Relaxed point defects in BeSiAsP (Cc)

Each is one defect in a periodic cell, named by the atoms that it adds and removes. Nearby atoms may have rearranged, and its site needn't be the most stable one. Unless it was free, the lattice is the bulk crystal's, which may come from another functional.

Na in place of one Be atom (As12Be11NaP12Si12, charge +1, atomic moments summing to 1.1 μB), relaxed in r2SCAN:
48
Lattice="-3.6731 -7.39 5.207 3.6731 -7.39 -5.207 7.4117 -3.695 5.2038" pbc="T T T"
As 3.653 -8.453 -3.733
Si 5.66 -8.304 -2.588
Si 1.892 -4.55 -2.574
As 5.494 -10.244 -1.275
P 1.929 -10.129 -1.264
As 1.814 -6.536 -1.32
Na 0.122 -13.681 -0.026
Si 0.068 -10.177 -0.007
Si 7.469 -10.234 -0.018
Be 3.674 -10.105 0.007
Si 3.768 -6.534 -0.028
Si 0.091 -2.809 -0.018
P 7.503 -12.076 1.288
As 3.693 -11.943 1.301
P 3.807 -8.367 1.283
As 7.388 -8.264 1.275
As -0.001 -8.187 1.299
P 0.125 -4.665 1.282
As 3.662 -4.595 1.251
P 0.154 -11.709 1.581
Si 5.601 -4.597 2.543
Si -1.726 -4.512 2.547
Be 5.53 -15.754 2.566
Be 9.179 -12.091 2.64
Si 5.661 -11.977 2.59
Be 5.558 -8.38 2.589
Si 1.981 -8.259 2.6
Be 1.863 -4.677 2.599
Be 1.932 -12.064 2.677
As -1.462 -6.564 3.629
As 5.53 -13.927 3.896
P 1.958 -13.841 3.905
As 1.88 -10.192 3.939
P -1.742 -10.108 3.934
P 5.665 -10.122 3.885
As 5.56 -6.53 3.878
P 2.052 -6.412 3.9
Be 3.701 -13.807 5.198
Si 3.841 -10.191 5.212
Be 0.025 -10.113 5.2
Be 7.398 -10.072 5.171
Si 0.223 -6.498 5.214
Be 3.766 -6.417 5.2
P 3.801 -12.057 6.48
P 0.134 -8.359 6.476
As 3.716 -8.244 6.508
Be 5.533 -12.155 7.751
P 1.784 -10.146 8.939

Na in place of one Be atom (As12Be11NaP12Si12, atomic moments summing to 0.6 μB), relaxed in r2SCAN:
48
Lattice="-3.6731 -7.39 5.207 3.6731 -7.39 -5.207 7.4117 -3.695 5.2038" pbc="T T T"
As 3.668 -8.482 -3.742
Si 5.668 -8.335 -2.607
Si 1.908 -4.522 -2.565
As 5.497 -10.266 -1.284
P 1.949 -10.142 -1.299
As 1.835 -6.536 -1.349
Si 7.471 -10.263 -0.052
Si 0.102 -10.163 -0.032
Be 3.672 -10.123 -0.006
Si 3.782 -6.55 -0.043
Si 0.105 -2.84 -0.004
As 3.685 -4.615 1.241
P 7.527 -12.096 1.268
As 3.71 -11.973 1.276
P 3.819 -8.385 1.27
As 7.414 -8.285 1.253
As -0.004 -8.201 1.283
P 0.135 -4.696 1.26
P 0.182 -11.612 1.633
Be 5.538 -15.762 2.528
Si 5.632 -4.622 2.527
Be 9.207 -12.11 2.623
Si 5.677 -11.993 2.56
Be 5.577 -8.398 2.576
Si 1.98 -8.269 2.576
Be 1.871 -4.707 2.582
Si -1.695 -4.592 2.57
Be 1.967 -12.084 2.667
As -1.733 -6.523 3.826
P 1.974 -13.865 3.891
As 5.552 -13.94 3.877
As 1.904 -10.203 3.927
P -1.738 -10.082 3.929
P 5.683 -10.145 3.868
As 5.578 -6.549 3.871
P 2.024 -6.438 3.893
Si 0.147 -6.518 5.141
Be 3.725 -13.817 5.186
Si 3.862 -10.201 5.211
Be 0.035 -10.127 5.19
Be 7.423 -10.097 5.156
Be 3.761 -6.44 5.177
Na 7.27 -17.325 5.386
P 0.138 -8.358 6.449
P 3.843 -12.069 6.477
As 3.749 -8.253 6.499
Be 5.587 -12.076 7.78
P 1.762 -10.158 8.886

Ti in place of one Si atom (As12Be12P12Si11Ti), loosely relaxed in r2SCAN:
48
Lattice="-3.6731 -7.39 5.207 3.6731 -7.39 -5.207 7.4117 -3.695 5.2038" pbc="T T T"
As 3.661 -8.221 -3.878
Si 5.633 -8.269 -2.598
Ti 1.98 -4.553 -2.58
As 5.524 -10.234 -1.317
P 1.97 -10.113 -1.321
As 1.846 -6.608 -1.247
Si 0.135 -10.189 -0.021
Si 7.476 -10.217 -0.014
Be 3.703 -10.105 0.007
Si 3.803 -6.536 0.027
Be -0.016 -6.428 0.03
Si 0.087 -2.78 0.041
P 0.218 -12.047 1.207
P 7.505 -12.056 1.294
As 3.707 -11.947 1.306
P 3.813 -8.377 1.325
As -0.002 -8.271 1.32
As 7.342 -8.275 1.27
P 0.111 -4.663 1.294
As 3.691 -4.568 1.308
Be 5.563 -15.76 2.63
Be 1.879 -12.072 2.614
Be 9.246 -12.087 2.595
Si 5.666 -11.967 2.6
Be 5.539 -8.376 2.634
Si 1.956 -8.276 2.612
Be 1.852 -4.693 2.605
Si -1.727 -4.572 2.597
Si 5.653 -4.578 2.6
As 5.569 -13.907 3.908
P 1.966 -13.815 3.908
As 1.857 -10.224 3.916
P 5.666 -10.129 3.913
As -1.818 -6.529 3.885
As 5.558 -6.518 3.913
P 1.968 -6.43 3.908
P -1.737 -10 4.008
Be 7.432 -17.517 5.173
Be 3.711 -13.789 5.195
Si 3.819 -10.205 5.214
Si 0.126 -6.512 5.215
Be 3.716 -6.412 5.21
Be 0.045 -10.081 5.255
P 3.824 -12.057 6.501
P 0.152 -8.341 6.536
As 3.716 -8.253 6.516
Be 5.571 -12.066 7.796
P 1.989 -10.127 9.11

Ti in place of one Si atom (As12Be12P12Si11Ti, charge +2), loosely relaxed in r2SCAN:
48
Lattice="-3.6731 -7.39 5.207 3.6731 -7.39 -5.207 7.4117 -3.695 5.2038" pbc="T T T"
As 3.618 -8.191 -3.86
Si 5.606 -8.289 -2.599
Ti 2.758 -4.496 -1.899
P 1.956 -10.115 -1.331
As 5.597 -10.183 -1.226
As 1.797 -6.621 -1.233
P 5.634 -6.507 -1.217
Si 7.648 -10.198 0.013
Be 3.689 -10.132 -0.018
Si 3.755 -6.624 0.067
Si 0.032 -2.753 0.077
P -0.272 -12.041 0.965
P 7.502 -12.053 1.267
As 3.626 -11.955 1.259
P 3.769 -8.454 1.337
As -0.057 -8.25 1.288
As 8.37 -8.238 1.322
P 0.092 -4.628 1.318
As 3.621 -4.619 1.273
Si 5.626 -11.924 2.505
Si 5.63 -4.605 2.499
Be 5.561 -15.771 2.568
Be 9.205 -12.094 2.6
Si 1.878 -8.283 2.582
Si -1.771 -4.562 2.575
Be 1.964 -12.151 2.712
Be 1.829 -4.663 2.655
Be 5.238 -8.371 2.846
As 5.552 -13.865 3.773
As 1.742 -10.239 3.886
P 5.642 -10.15 3.902
As -1.836 -6.503 3.868
As 5.551 -6.49 3.88
P 1.93 -6.447 3.894
P -1.843 -9.9 4.017
Be 7.405 -17.582 5.078
Si 7.482 -13.803 5.073
Be 3.856 -13.815 5.219
Si 3.774 -10.239 5.19
Si 0.092 -6.531 5.195
Be 3.684 -6.412 5.164
Be -0.052 -10.056 5.258
Be 7.366 -10.081 5.257
P 3.823 -12.08 6.467
P 0.116 -8.348 6.528
As 3.689 -8.256 6.455
Be 5.544 -12.006 7.782
P 2.02 -10.174 8.987

Ti in place of one Si atom (As12Be12P12Si11Ti, charge -2, atomic moments summing to 1.4 μB), loosely relaxed in r2SCAN:
48
Lattice="-3.6731 -7.39 5.207 3.6731 -7.39 -5.207 7.4117 -3.695 5.2038" pbc="T T T"
As 3.644 -8.19 -3.892
Be 1.836 -8.344 -2.595
Si 5.609 -8.247 -2.613
Ti 1.999 -4.546 -2.611
As 5.513 -10.238 -1.354
P 1.987 -10.079 -1.365
As 1.816 -6.604 -1.223
Be 0.041 -13.8 -0.052
Si 0.177 -10.204 -0.039
Si 7.446 -10.174 -0.016
Be 3.702 -10.095 -0.005
Si 3.752 -6.555 0.02
Be -0.005 -6.451 0.04
Si 0.132 -2.751 0.036
P 0.263 -12.048 1.153
As 7.296 -8.251 1.249
P 7.518 -12.036 1.275
As 3.72 -11.936 1.304
P 3.81 -8.39 1.343
As -0.028 -8.295 1.313
P 0.103 -4.659 1.271
As 3.69 -4.573 1.301
Be 5.572 -15.75 2.644
Be 1.865 -12.066 2.581
Si 5.688 -11.968 2.594
Be -1.843 -8.41 2.62
Be 5.541 -8.391 2.622
Si 1.934 -8.288 2.599
Be 1.837 -4.696 2.585
Si -1.708 -4.563 2.602
Si 5.647 -4.584 2.602
As -1.811 -6.539 3.846
As 5.576 -13.898 3.921
P 1.931 -13.797 3.892
As 1.844 -10.227 3.92
P 5.673 -10.135 3.919
As 5.575 -6.523 3.92
P 1.964 -6.433 3.899
P -1.712 -10 4.038
Be 3.669 -13.806 5.187
Si 3.819 -10.218 5.213
Si 0.113 -6.508 5.209
Be 3.723 -6.403 5.206
Be 0.025 -10.061 5.279
P 3.824 -12.07 6.501
As 3.725 -8.256 6.513
P 0.16 -8.32 6.555
P 1.982 -10.131 9.11

Ti in place of one Si atom (As12Be12P12Si11Ti, charge -1, atomic moments summing to 0.8 μB), loosely relaxed in r2SCAN:
48
Lattice="-3.6731 -7.39 5.207 3.6731 -7.39 -5.207 7.4117 -3.695 5.2038" pbc="T T T"
As 3.641 -8.201 -3.88
Si 5.614 -8.26 -2.608
Ti 1.994 -4.54 -2.586
As 5.513 -10.235 -1.335
P 1.972 -10.089 -1.348
As 1.832 -6.597 -1.225
Si 0.151 -10.194 -0.035
Si 7.458 -10.194 -0.018
Be 3.696 -10.103 -0.002
Si 3.779 -6.555 0.029
Be -0.009 -6.44 0.037
Si 0.095 -2.757 0.044
P 0.227 -12.045 1.163
As 7.33 -8.259 1.24
P 7.501 -12.045 1.284
As 3.7 -11.945 1.304
P 3.82 -8.389 1.339
As -0.014 -8.283 1.323
P 0.096 -4.657 1.284
As 3.686 -4.577 1.307
Be 5.565 -15.754 2.632
Be 1.849 -12.073 2.593
Si 5.666 -11.963 2.595
Be 9.237 -12.046 2.606
Be 5.558 -8.382 2.623
Si 1.949 -8.287 2.606
Be 1.836 -4.692 2.595
Si -1.725 -4.566 2.6
Si 5.646 -4.582 2.6
As 5.57 -13.898 3.907
P 1.941 -13.81 3.897
As 1.841 -10.229 3.918
P 5.669 -10.13 3.916
As -1.817 -6.536 3.864
As 5.562 -6.521 3.916
P 1.961 -6.433 3.9
P -1.737 -9.992 4.038
Be 7.438 -17.503 5.155
Be 3.686 -13.801 5.182
Si 3.813 -10.214 5.208
Si 0.118 -6.51 5.21
Be 3.714 -6.407 5.205
Be 0.026 -10.072 5.271
P 3.82 -12.066 6.499
P 0.151 -8.331 6.546
As 3.717 -8.255 6.509
Be 5.569 -12.091 7.809
P 1.981 -10.129 9.104

Pd in place of one Si atom (As12Be12P12PdSi11, charge -2), loosely relaxed in r2SCAN:
48
Lattice="-3.6731 -7.39 5.207 3.6731 -7.39 -5.207 7.4117 -3.695 5.2038" pbc="T T T"
As 3.646 -8.192 -3.88
Be 1.838 -8.266 -2.565
Si 5.614 -8.258 -2.607
Pd 2.154 -4.395 -2.642
As 5.547 -10.221 -1.313
P 1.958 -10.073 -1.343
As 1.871 -6.441 -1.224
P 1.849 -2.705 -1.16
Si 0.128 -10.275 -0.03
Be 3.699 -10.102 -0.004
Si 7.49 -10.101 0.03
Si 3.77 -6.564 0.03
Be 0.032 -6.431 0.032
Si 0.063 -2.76 0.076
P 0.228 -12.155 1.115
P 7.525 -11.998 1.293
As 3.696 -11.947 1.304
As -0.007 -8.325 1.301
As 7.384 -8.165 1.295
P 0.097 -4.657 1.314
As 3.689 -4.59 1.32
P 3.838 -8.401 1.353
Be 5.554 -15.758 2.612
Be 1.789 -12.095 2.561
Si 5.681 -11.952 2.591
Be 5.594 -8.377 2.617
Si 1.953 -8.306 2.603
Be 1.847 -4.694 2.616
Si -1.728 -4.568 2.604
Si 5.645 -4.576 2.603
As -1.783 -6.581 3.83
As 5.555 -13.901 3.889
P 1.923 -13.807 3.885
As 1.824 -10.247 3.913
P 5.684 -10.125 3.92
As 5.55 -6.517 3.922
P 1.962 -6.443 3.905
Be 7.482 -17.543 5.097
Be 3.658 -13.806 5.165
Si 3.811 -10.21 5.203
Be -0.038 -10.119 5.241
Si 0.119 -6.519 5.213
Be 3.718 -6.376 5.214
P 3.817 -12.063 6.492
P 0.132 -8.356 6.52
As 3.715 -8.243 6.505
Be 5.567 -12.185 7.798
P 1.99 -10.119 9.102

Pd in place of one Si atom (As12Be12P12PdSi11), loosely relaxed in r2SCAN:
48
Lattice="-3.6731 -7.39 5.207 3.6731 -7.39 -5.207 7.4117 -3.695 5.2038" pbc="T T T"
As 3.66 -8.189 -3.867
Si 5.631 -8.254 -2.59
Pd 2.152 -4.472 -2.601
As 5.554 -10.207 -1.291
P 1.984 -10.071 -1.332
As 1.777 -6.485 -1.198
P 1.89 -2.72 -1.126
Si 0.14 -10.215 -0.06
Si 7.536 -10.194 -0.011
Be 3.713 -10.087 0.003
Si 3.784 -6.509 0.036
Be -0.025 -6.413 0.068
Si 0.077 -2.779 0.108
P 0.173 -12.121 1.075
P 7.516 -12.04 1.289
As 3.68 -11.941 1.291
P 3.846 -8.373 1.328
As 0.031 -8.312 1.317
As 7.478 -8.26 1.31
P 0.112 -4.663 1.344
As 3.702 -4.562 1.339
Be 5.569 -15.773 2.613
Be 1.792 -12.082 2.591
Si 5.658 -11.951 2.582
Be 9.24 -11.975 2.608
Be -1.813 -8.488 2.603
Be 5.63 -8.376 2.648
Si 1.981 -8.292 2.632
Be 1.868 -4.688 2.64
Si -1.725 -4.574 2.61
Si 5.678 -4.609 2.593
As 5.573 -13.904 3.872
P 1.966 -13.815 3.929
As 1.837 -10.245 3.925
P 5.666 -10.134 3.923
As -1.781 -6.579 3.863
As 5.582 -6.53 3.934
P 1.993 -6.434 3.921
Be 7.468 -17.559 5.097
Be 3.756 -13.797 5.195
Si 3.814 -10.22 5.214
Si 0.139 -6.52 5.208
Be 3.739 -6.416 5.218
Be 0.015 -10.095 5.27
P 3.859 -12.075 6.507
P 0.142 -8.336 6.538
As 3.723 -8.262 6.517
P 2.017 -10.148 9.075

Pd in place of one Si atom (As12Be12P12PdSi11, charge +2), relaxed in r2SCAN:
48
Lattice="-3.6731 -7.39 5.207 3.6731 -7.39 -5.207 7.4117 -3.695 5.2038" pbc="T T T"
As 3.669 -8.228 -3.873
Si 5.646 -8.283 -2.605
Pd 1.965 -4.565 -2.514
As 5.535 -10.227 -1.297
P 1.968 -10.144 -1.271
As 1.838 -6.652 -1.255
Si 0.092 -10.197 -0.021
Si 7.512 -10.243 -0.021
Be 3.713 -10.105 0.006
Si 3.829 -6.53 0.02
Si 0.102 -2.785 -0.001
P 0.121 -12.073 1.284
P 7.494 -12.07 1.294
As 3.677 -11.95 1.293
P 3.85 -8.385 1.313
As 0.042 -8.259 1.294
As 7.399 -8.269 1.28
P 0.135 -4.648 1.294
As 3.685 -4.562 1.296
Be 5.564 -15.773 2.602
Be 1.845 -12.079 2.641
Be 9.236 -12.134 2.557
Si 5.645 -11.968 2.588
Si 1.991 -8.273 2.603
Be 1.866 -4.692 2.605
Si -1.73 -4.571 2.565
Si 5.656 -4.582 2.579
Be 5.582 -8.368 2.654
As 5.558 -13.921 3.885
P 1.998 -13.841 3.921
As 1.858 -10.221 3.899
P 5.661 -10.134 3.901
As -1.837 -6.508 3.928
As 5.56 -6.512 3.907
P 1.972 -6.428 3.897
P -1.712 -9.974 3.95
Be 7.386 -17.535 5.186
Be 3.766 -13.77 5.2
Si 3.813 -10.19 5.195
Be 0.044 -10.105 5.209
Be 7.377 -10.069 5.198
Si 0.134 -6.521 5.206
Be 3.714 -6.415 5.193
P 3.834 -12.039 6.49
P 0.145 -8.359 6.513
As 3.715 -8.245 6.501
Be 5.577 -12.034 7.74
P 1.997 -10.127 9.092

Pd in place of one Si atom (As12Be12P12PdSi11, charge -4), loosely relaxed in r2SCAN:
48
Lattice="-3.6731 -7.39 5.207 3.6731 -7.39 -5.207 7.4117 -3.695 5.2038" pbc="T T T"
As 3.656 -8.179 -3.901
Be 1.869 -8.293 -2.556
Si 5.617 -8.25 -2.622
Pd 2.154 -4.405 -2.646
As 5.531 -10.238 -1.352
P 1.99 -10.055 -1.369
As 1.811 -6.488 -1.296
Be 0.073 -13.792 -0.088
Si 0.179 -10.269 -0.003
Be 3.704 -10.102 -0.011
Si 7.456 -10.141 0.028
Si 3.695 -6.568 -0.026
Be 0.048 -6.458 0.016
Si 0.188 -2.734 -0.002
P 0.244 -12.101 1.119
P 7.538 -12.042 1.289
As 3.706 -11.942 1.32
P 3.834 -8.394 1.342
As -0.007 -8.311 1.297
As 7.393 -8.272 1.328
P 0.115 -4.645 1.251
As 3.69 -4.587 1.282
Be 5.577 -15.747 2.639
Be 1.763 -12.089 2.573
Si 5.7 -11.972 2.591
Be -1.816 -8.448 2.592
Be 5.579 -8.406 2.598
Si 1.954 -8.304 2.589
Be 1.841 -4.702 2.577
Si 5.638 -4.585 2.591
Si -1.689 -4.537 2.591
As -1.78 -6.54 3.8
As 5.586 -13.902 3.927
P 1.917 -13.821 3.902
As 1.831 -10.239 3.921
P 5.697 -10.138 3.914
As 5.6 -6.527 3.911
P 1.969 -6.443 3.895
P -1.697 -9.995 4.004
Be 3.665 -13.874 5.21
Si 3.824 -10.233 5.192
Be -0.011 -10.057 5.25
Si 0.115 -6.503 5.206
Be 3.743 -6.405 5.199
P 3.824 -12.083 6.495
P 0.17 -8.325 6.545
As 3.737 -8.263 6.499
P 1.982 -10.135 9.104

Pd in place of one Si atom (As12Be12P12PdSi11, charge -3, atomic moments summing to 0.6 μB), loosely relaxed in r2SCAN:
48
Lattice="-3.6731 -7.39 5.207 3.6731 -7.39 -5.207 7.4117 -3.695 5.2038" pbc="T T T"
As 3.649 -8.191 -3.89
Be 1.848 -8.286 -2.566
Si 5.607 -8.259 -2.602
Pd 2.118 -4.447 -2.644
As 5.521 -10.242 -1.33
P 1.964 -10.062 -1.35
As 1.821 -6.482 -1.246
Be 0.06 -13.801 -0.073
Si 0.155 -10.269 -0.004
Be 3.691 -10.101 0.001
Si 7.452 -10.125 0.026
Si 3.732 -6.559 0.008
Be 0.022 -6.447 0.034
Si 0.13 -2.756 0.036
P 0.255 -12.11 1.143
P 7.525 -12.022 1.294
As 3.706 -11.943 1.323
As -0.024 -8.314 1.307
As 7.345 -8.242 1.312
P 0.102 -4.655 1.29
As 3.687 -4.586 1.314
P 3.811 -8.392 1.352
Be 5.56 -15.749 2.638
Be 1.795 -12.084 2.578
Si 5.69 -11.967 2.601
Be -1.834 -8.479 2.618
Be 5.557 -8.401 2.609
Si 1.937 -8.305 2.603
Be 1.838 -4.703 2.602
Si -1.711 -4.555 2.607
Si 5.635 -4.582 2.615
As -1.792 -6.562 3.832
P 5.649 -17.513 3.908
As 5.569 -13.902 3.925
P 1.921 -13.813 3.9
As 1.825 -10.239 3.931
P 5.677 -10.136 3.926
As 5.572 -6.53 3.922
P 1.965 -6.446 3.909
P -1.738 -10.078 4.037
Be 3.655 -13.848 5.204
Si 3.81 -10.231 5.212
Si 0.116 -6.507 5.217
Be 3.73 -6.397 5.217
Be -0.018 -10.081 5.268
P 3.814 -12.081 6.514
P 0.146 -8.33 6.547
As 3.721 -8.262 6.516

Pd in place of one Si atom (As12Be12P12PdSi11, charge -1, atomic moments summing to 0.6 μB), loosely relaxed in r2SCAN:
48
Lattice="-3.6731 -7.39 5.207 3.6731 -7.39 -5.207 7.4117 -3.695 5.2038" pbc="T T T"
As 3.649 -8.189 -3.874
Be 1.826 -8.28 -2.589
Si 5.618 -8.259 -2.6
Pd 2.135 -4.434 -2.616
As 5.541 -10.217 -1.303
P 1.962 -10.073 -1.336
As 1.813 -6.465 -1.222
P 1.864 -2.714 -1.137
Si 0.135 -10.256 -0.03
Si 7.501 -10.154 0.009
Be 3.697 -10.096 -0.002
Si 3.771 -6.524 0.028
Be -0.006 -6.415 0.042
Si 0.057 -2.769 0.091
P 0.218 -12.142 1.115
P 7.51 -12.024 1.291
As 3.691 -11.942 1.301
P 3.823 -8.379 1.33
As 0.002 -8.312 1.3
As 7.395 -8.226 1.311
P 0.098 -4.66 1.327
As 3.69 -4.572 1.335
Be 5.556 -15.764 2.618
Be 1.807 -12.088 2.575
Si 5.664 -11.961 2.592
Be 5.581 -8.381 2.628
Si 1.954 -8.297 2.609
Be 1.848 -4.692 2.629
Si -1.732 -4.572 2.608
Si 5.653 -4.589 2.609
As -1.788 -6.584 3.846
As 5.564 -13.907 3.897
P 1.942 -13.813 3.908
As 1.825 -10.243 3.916
P 5.661 -10.133 3.921
As 5.552 -6.526 3.928
P 1.966 -6.443 3.912
Be 7.474 -17.545 5.104
Be 3.7 -13.808 5.19
Si 3.801 -10.218 5.211
Si 0.121 -6.517 5.214
Be 3.717 -6.4 5.216
Be -0.014 -10.106 5.258
P 3.825 -12.072 6.504
P 0.135 -8.347 6.53
As 3.713 -8.255 6.513
Be 5.578 -12.185 7.798
P 1.998 -10.128 9.097

Pd in place of one Si atom (As12Be12P12PdSi11, charge +1, atomic moments summing to 0.6 μB), loosely relaxed in r2SCAN:
48
Lattice="-3.6731 -7.39 5.207 3.6731 -7.39 -5.207 7.4117 -3.695 5.2038" pbc="T T T"
As 3.681 -8.218 -3.883
Si 5.651 -8.278 -2.605
Pd 2.022 -4.543 -2.608
As 5.545 -10.221 -1.295
P 1.986 -10.108 -1.308
As 1.796 -6.576 -1.255
Si 0.137 -10.21 -0.028
Si 7.512 -10.219 0.009
Be 3.716 -10.106 0.003
Si 3.802 -6.515 0.009
Si 0.079 -2.787 0.018
P 0.226 -12.08 1.216
P 7.507 -12.064 1.301
As 3.709 -11.953 1.297
P 3.816 -8.376 1.305
As 0.017 -8.274 1.296
As 7.352 -8.262 1.336
P 0.127 -4.65 1.302
As 3.684 -4.559 1.303
Be 5.558 -15.775 2.61
Be 1.887 -12.082 2.618
Be 9.252 -12.072 2.565
Si 5.662 -11.973 2.603
Be 5.539 -8.375 2.646
Si 1.965 -8.278 2.6
Be 1.863 -4.69 2.613
Si -1.726 -4.568 2.576
Si 5.647 -4.58 2.595
As 5.571 -13.927 3.903
P 1.991 -13.838 3.924
As 1.851 -10.229 3.898
P 5.649 -10.132 3.913
As -1.813 -6.531 3.893
As 5.542 -6.516 3.911
P 1.974 -6.433 3.898
P -1.766 -10.045 3.954
Be 7.431 -17.535 5.162
Be 3.759 -13.788 5.22
Si 3.803 -10.198 5.207
Be 0.018 -10.115 5.2
Be 7.377 -10.084 5.216
Si 0.137 -6.521 5.204
Be 3.711 -6.413 5.206
P 3.821 -12.046 6.501
P 0.145 -8.364 6.503
As 3.712 -8.249 6.51
Be 5.568 -12.084 7.756
P 1.999 -10.123 9.107

Cu in place of one Si atom (As12Be12CuP12Si11, charge -3), relaxed in r2SCAN:
48
Lattice="-3.6731 -7.39 5.207 3.6731 -7.39 -5.207 7.4117 -3.695 5.2038" pbc="T T T"
As 3.652 -8.216 -3.9
Be 1.847 -8.333 -2.552
Si 5.611 -8.256 -2.61
Cu 1.996 -4.525 -2.617
As 5.531 -10.234 -1.328
P 1.957 -10.094 -1.333
As 1.821 -6.5 -1.319
Be 0.038 -13.746 -0.003
Si 0.148 -10.26 0.033
Be 3.698 -10.098 -0.005
Si 7.462 -10.135 0.031
Be 0.052 -6.454 0.006
Si 3.712 -6.55 -0.033
Si 0.184 -2.763 -0.021
P 0.125 -12.053 1.271
P 7.517 -12.037 1.29
As 3.711 -11.942 1.313
P 3.819 -8.372 1.327
As -0.023 -8.282 1.317
As 7.397 -8.253 1.327
P 0.12 -4.653 1.264
As 3.691 -4.576 1.283
Be 5.56 -15.75 2.632
Be 1.816 -12.076 2.564
Si 5.683 -11.973 2.606
Be 5.576 -8.393 2.587
Si 1.949 -8.286 2.588
Be 1.851 -4.686 2.587
Si -1.702 -4.551 2.591
Si 5.636 -4.576 2.605
Be -1.835 -8.406 2.651
P 5.652 -17.509 3.91
As 5.572 -13.907 3.932
P 1.932 -13.81 3.898
As 1.842 -10.224 3.911
P -1.711 -10.102 3.914
P 5.681 -10.13 3.916
As -1.816 -6.516 3.866
As 5.587 -6.526 3.91
P 1.969 -6.431 3.9
Be 3.668 -13.85 5.221
Si 3.816 -10.227 5.201
Be -0.03 -10.07 5.215
Si 0.12 -6.503 5.211
Be 3.737 -6.4 5.204
P 3.821 -12.065 6.514
P 0.145 -8.338 6.529
As 3.725 -8.262 6.507

Cu in place of one Si atom (As12Be12CuP12Si11, charge -1), loosely relaxed in r2SCAN:
48
Lattice="-3.6731 -7.39 5.207 3.6731 -7.39 -5.207 7.4117 -3.695 5.2038" pbc="T T T"
As 3.672 -8.208 -3.912
Cu 1.991 -4.498 -2.679
Si 5.626 -8.257 -2.614
As 5.521 -10.229 -1.341
P 1.959 -10.067 -1.332
As 1.809 -6.443 -1.264
Be 0.024 -13.763 -0.019
Si 0.137 -10.251 -0.004
Si 7.454 -10.153 -0.007
Be 3.699 -10.09 -0.02
Si 3.773 -6.495 0.001
Si 0.135 -2.791 0.008
P 0.17 -12.045 1.279
P 7.516 -12.029 1.285
As 3.715 -11.934 1.302
P 3.797 -8.367 1.304
As -0.001 -8.287 1.296
As 7.384 -8.295 1.342
P 0.112 -4.659 1.299
As 3.704 -4.555 1.331
Be 5.564 -15.761 2.628
Be 1.861 -12.067 2.562
Si 5.677 -11.972 2.594
Be 9.253 -11.983 2.581
Be -1.823 -8.474 2.592
Be 5.548 -8.38 2.569
Si 1.954 -8.285 2.597
Be 1.851 -4.694 2.602
Si -1.722 -4.558 2.59
Si 5.663 -4.58 2.62
P 5.657 -17.507 3.914
As 5.563 -13.911 3.923
P 1.961 -13.808 3.902
As 1.852 -10.236 3.914
P 5.663 -10.126 3.903
As -1.818 -6.542 3.888
As 5.576 -6.535 3.91
P 1.977 -6.435 3.904
P -1.686 -10.18 3.993
Be 3.689 -13.848 5.213
Si 3.82 -10.219 5.21
Be 0.024 -10.086 5.247
Be 7.408 -10.095 5.206
Si 0.131 -6.506 5.213
Be 3.736 -6.405 5.204
P 3.833 -12.08 6.513
P 0.155 -8.334 6.532
As 3.718 -8.254 6.515

Cu in place of one Si atom (As12Be12CuP12Si11, charge +1, atomic moments summing to 1.2 μB), relaxed in r2SCAN:
48
Lattice="-3.6731 -7.39 5.207 3.6731 -7.39 -5.207 7.4117 -3.695 5.2038" pbc="T T T"
As 3.66 -8.222 -3.881
Si 5.635 -8.272 -2.614
Cu 1.989 -4.525 -2.603
As 5.532 -10.221 -1.302
P 1.961 -10.109 -1.295
As 1.823 -6.52 -1.27
Si 0.105 -10.218 -0.013
Si 7.495 -10.197 -0.006
Be 3.701 -10.092 -0.006
Si 3.788 -6.509 0.001
Si 0.116 -2.792 0.001
P 0.139 -12.067 1.274
P 7.498 -12.048 1.299
As 3.685 -11.941 1.298
P 3.828 -8.37 1.311
As 0.017 -8.269 1.301
As 7.407 -8.262 1.313
P 0.123 -4.651 1.306
As 3.688 -4.556 1.317
Be 5.556 -15.767 2.607
Be 1.841 -12.075 2.609
Be 9.236 -12.055 2.579
Si 5.65 -11.964 2.593
Be 5.566 -8.364 2.617
Si 1.971 -8.273 2.599
Be 1.856 -4.686 2.608
Si -1.733 -4.566 2.575
Si 5.655 -4.579 2.596
As 5.556 -13.916 3.9
P 1.975 -13.828 3.917
As 1.851 -10.223 3.907
P 5.662 -10.124 3.905
As -1.835 -6.526 3.909
As 5.563 -6.517 3.917
P 1.972 -6.426 3.905
P -1.715 -10.082 3.958
Be 7.407 -17.512 5.18
Be 3.732 -13.793 5.199
Si 3.813 -10.201 5.2
Be 0.023 -10.102 5.215
Be 7.393 -10.081 5.2
Si 0.124 -6.514 5.204
Be 3.718 -6.406 5.199
P 3.83 -12.053 6.504
P 0.146 -8.35 6.516
As 3.71 -8.246 6.507
Be 5.576 -12.099 7.769
P 1.991 -10.12 9.106

Cu in place of one Si atom (As12Be12CuP12Si11, charge -2, atomic moments summing to 0.6 μB), loosely relaxed in r2SCAN:
48
Lattice="-3.6731 -7.39 5.207 3.6731 -7.39 -5.207 7.4117 -3.695 5.2038" pbc="T T T"
As 3.662 -8.214 -3.908
Be 1.842 -8.307 -2.591
Si 5.621 -8.252 -2.617
Cu 1.991 -4.523 -2.646
As 5.526 -10.225 -1.337
P 1.953 -10.077 -1.331
As 1.821 -6.475 -1.272
Be 0.033 -13.76 -0.017
Si 0.137 -10.259 0.018
Be 3.698 -10.097 -0.013
Si 7.453 -10.144 0.017
Si 3.755 -6.517 0.001
Be 0.015 -6.42 0.009
Si 0.146 -2.776 -0.004
P 0.15 -12.06 1.269
P 7.512 -12.035 1.287
As 3.712 -11.939 1.307
P 3.801 -8.372 1.314
As -0.013 -8.281 1.3
As 7.385 -8.263 1.323
P 0.112 -4.649 1.287
As 3.698 -4.559 1.317
Be 5.563 -15.757 2.629
Be 1.838 -12.074 2.564
Si 5.677 -11.967 2.601
Be -1.827 -8.451 2.62
Be 5.559 -8.386 2.573
Si 1.946 -8.286 2.594
Be 1.848 -4.688 2.599
Si -1.716 -4.555 2.595
Si 5.655 -4.574 2.613
P 5.648 -17.507 3.915
As 5.569 -13.908 3.922
P 1.943 -13.808 3.898
As 1.85 -10.231 3.909
P 5.664 -10.122 3.908
As -1.814 -6.538 3.872
As 5.576 -6.531 3.903
P 1.969 -6.434 3.902
P -1.706 -10.148 3.964
Be 3.677 -13.846 5.211
Si 3.815 -10.223 5.21
Be 0.001 -10.082 5.232
Si 0.123 -6.505 5.213
Be 3.735 -6.402 5.203
P 3.828 -12.075 6.51
P 0.152 -8.339 6.527
As 3.722 -8.256 6.509
